Relaxed crystal structures

MgI2·2H2O (C2/m), relaxed in rev-vdW-DF2:
{"group": "C2/m", "cell": {"a": 8.351, "b": 9.108, "c": 4.218, "beta": 100.72}, "sites": [["Mg", "2a", 0, 0, 0], ["O", "4g", 0, 0.222, 0], ["H", "8j", 0.0764, 0.2867, 0.1429], ["I", "4i", 0.2542, 0, 0.5786]]}

Mg(OH)2 (P-3m1), relaxed in rev-vdW-DF2:
{"group": "P-3m1", "cell": {"a": 3.166, "c": 4.679}, "sites": [["Mg", "1a", 0, 0, 0], ["O", "2d", "1/3", "2/3", 0.2226], ["H", "2d", "1/3", "2/3", 0.4302]]}

PbMg(CO3)2 (R-3), relaxed in rev-vdW-DF2:
{"group": "R-3", "cell": {"a": 4.967, "c": 16.517}, "sites": [["Pb", "3a", 0, 0, 0], ["Mg", "3b", 0, 0, 0.5], ["C", "6c", 0, 0, 0.2391], ["O", "18f", 0.2234, -0.0628, 0.2406]]}

MgZn(OH)4 (P-3m1), relaxed in rev-vdW-DF2:
{"group": "P-3m1", "cell": {"a": 3.192, "c": 9.276}, "sites": [["Mg", "1a", 0, 0, 0], ["Zn", "1b", 0, 0, 0.5], ["O", "2d", "1/3", "2/3", 0.1117], ["H", "2d", "1/3", "2/3", 0.2165], ["O", "2d", "1/3", "2/3", 0.6124], ["H", "2d", "1/3", "2/3", 0.7175]]}

MgWO4 (P2/c), relaxed in rev-vdW-DF2:
{"group": "P2/c", "cell": {"a": 4.702, "b": 5.712, "c": 4.948, "beta": 90.52}, "sites": [["Mg", "2f", 0.5, 0.6714, 0.25], ["W", "2e", 0, 0.1815, 0.25], ["O", "4g", 0.2165, 0.8929, 0.4358], ["O", "4g", 0.2576, 0.3773, 0.4004]]}
